Relaxed surfaces of Sm2O3 (C2/m)

Miller indices refer to the conventional cell with roughly a = 14.2 Å, b = 3.6 Å, c = 8.8 Å, beta = 100.0°. A slab's termination, or an adsorbate's site, needn't be the most stable one. Unless it was free, the lattice is the bulk crystal's, which may come from another functional.

A (20-1) slab (18 O and 12 Sm atoms), relaxed in r2SCAN:
30
Lattice="3.6138 0 0 1.8069 10.3611 0 0 0 26.2208" pbc="T T F"
O 3.614 4.307 7.792
O 1.807 7.756 7.823
Sm 1.807 5.485 8.431
Sm 3.614 8.784 8.65
O 1.807 0.864 8.754
Sm 3.614 2.283 8.914
O 1.807 3.744 9.994
O 3.614 6.621 10.063
O 1.807 9.4 10.307
O 3.614 1.828 11.273
Sm 1.807 0.356 11.417
Sm 3.614 4.199 11.562
Sm 1.807 7.481 11.575
O 1.807 5.395 12.411
O 3.614 8.529 12.524
O 1.807 0.676 13.697
O 3.614 3.811 13.81
Sm 3.614 1.724 14.646
Sm 1.807 5.006 14.658
Sm 3.614 8.85 14.804
O 1.807 7.377 14.948
O 1.807 10.167 15.914
O 1.807 2.585 16.157
O 3.614 5.462 16.227
Sm 1.807 6.923 17.306
O 3.614 8.341 17.467
Sm 1.807 0.422 17.571
Sm 3.614 3.721 17.79
O 3.614 1.449 18.398
O 1.807 4.898 18.428

A (401) slab (36 O and 24 Sm atoms), relaxed in r2SCAN:
60
Lattice="3.6138 0 0 -1.8069 20.1924 0 0 0 27.3879" pbc="T T F"
O 0 14.433 8.063
O 0 0.814 8.219
O 1.807 7.801 8.509
O 0 11.38 8.554
Sm 1.807 13.199 8.701
Sm 0 6.548 8.992
Sm 0 19.99 9.039
O 1.807 4.736 9.145
Sm 0 2.92 9.28
Sm 1.807 9.946 9.274
Sm 0 16.252 9.363
O 1.807 17.997 9.394
O 1.807 1.82 10.037
O 1.807 15.075 10.047
O 0 9.352 10.631
O 1.807 12.167 10.904
O 0 6.3 11.155
O 0 19.628 11.38
O 0 3.362 11.533
Sm 1.807 18.295 11.826
Sm 1.807 4.959 11.862
O 0 16.569 11.938
Sm 0 11.373 12.089
Sm 1.807 14.655 12.241
Sm 1.807 1.65 12.308
Sm 0 8.101 12.587
O 1.807 9.711 12.894
O 0 13.54 12.913
O 1.807 6.779 13.302
O 0 1.058 13.561
O 1.807 3.665 13.827
O 1.807 18.137 14.086
O 0 11.376 14.475
O 1.807 15.205 14.494
Sm 0 16.815 14.801
Sm 0 3.074 15.08
Sm 1.807 10.261 15.147
Sm 0 13.543 15.299
O 0 8.347 15.45
Sm 1.807 19.957 15.526
Sm 1.807 6.621 15.562
O 1.807 1.361 15.854
O 0 5.288 16.008
O 0 18.616 16.232
O 1.807 12.749 16.484
O 0 15.564 16.757
O 1.807 9.841 17.341
O 0 2.904 17.351
O 1.807 6.919 17.994
Sm 0 8.664 18.025
Sm 1.807 1.803 18.108
Sm 1.807 14.97 18.114
O 1.807 20.18 18.242
Sm 0 4.926 18.349
Sm 0 18.368 18.396
Sm 1.807 11.717 18.687
O 0 13.536 18.834
O 1.807 17.115 18.879
O 1.807 3.91 19.169
O 0 10.483 19.325

A (40-1) slab (27 O and 18 Sm atoms), relaxed in r2SCAN:
45
Lattice="3.6138 0 0 1.8069 17.9147 0 0 0 25.5221" pbc="T T F"
O 3.614 5.217 7.812
Sm 1.807 6.486 8.232
Sm 1.807 16.16 8.221
O 3.614 17.364 8.253
O 1.807 11.218 8.67
O 1.807 14.116 9.013
O 3.614 7.906 9.257
Sm 3.614 12.469 9.257
Sm 3.614 3.716 9.582
O 1.807 2.406 9.906
O 1.807 5.417 10.092
Sm 1.807 9.5 10.102
O 1.807 16.73 10.315
Sm 1.807 0.202 10.57
O 3.614 10.679 10.915
O 3.614 13.482 11.313
Sm 3.614 6.479 11.467
Sm 1.807 14.837 11.633
O 1.807 7.864 11.798
O 3.614 1.175 11.936
O 3.614 4.132 11.886
Sm 1.807 2.878 12.591
O 3.614 16.3 12.761
Sm 3.614 11.808 12.931
O 1.807 10.553 13.636
O 1.807 13.511 13.586
O 3.614 6.821 13.725
Sm 1.807 17.763 13.889
Sm 1.807 8.207 14.055
O 1.807 1.204 14.209
O 1.807 4.006 14.608
Sm 3.614 14.484 14.952
O 1.807 15.87 15.207
Sm 3.614 5.185 15.421
O 3.614 9.269 15.431
O 3.614 12.279 15.616
Sm 1.807 10.97 15.94
Sm 1.807 2.216 16.265
O 1.807 6.779 16.266
O 3.614 0.569 16.509
O 3.614 3.467 16.852
Sm 3.614 8.199 17.29
O 3.614 15.237 17.269
Sm 1.807 16.44 17.301
O 1.807 9.468 17.71

A (20-1) slab (27 O and 18 Sm atoms), relaxed in r2SCAN with the first 19 atoms held:
45
Lattice="3.6138 0 0 1.8069 10.3611 0 0 0 32.2114" pbc="T T F"
O 1.807 5.359 12.381
O 3.614 8.56 12.5
O 1.807 0.646 13.721
O 3.614 3.847 13.839
Sm 3.614 1.716 14.576
Sm 1.807 5.043 14.65
O 1.807 7.401 14.798
Sm 3.614 8.827 14.798
O 1.807 10.2 15.945
O 1.807 2.683 16.106
O 3.614 5.527 16.267
Sm 1.807 6.901 17.413
O 3.614 8.327 17.414
Sm 1.807 0.324 17.562
Sm 3.614 3.651 17.636
O 3.614 1.52 18.372
O 1.807 4.721 18.491
O 1.807 7.168 19.711
O 1.807 0.008 19.83
O 3.614 4.281 7.812
O 1.807 7.722 7.829
Sm 1.807 5.462 8.453
Sm 3.614 8.741 8.67
O 1.807 0.838 8.793
Sm 3.614 2.262 8.933
O 1.807 3.697 9.998
O 3.614 6.599 10.077
O 1.807 9.371 10.309
O 3.614 1.809 11.336
Sm 1.807 0.331 11.41
Sm 3.614 4.183 11.567
Sm 1.807 7.477 11.623
Sm 3.614 1.184 20.645
Sm 3.614 8.251 20.588
Sm 1.807 5.036 20.801
O 3.614 3.558 20.875
O 3.614 6.357 21.902
O 1.807 9.129 22.135
O 1.807 1.67 22.213
Sm 3.614 3.105 23.278
O 1.807 4.528 23.419
Sm 1.807 6.987 23.541
Sm 3.614 10.266 23.758
O 3.614 1.086 24.399
O 3.614 8.006 24.383
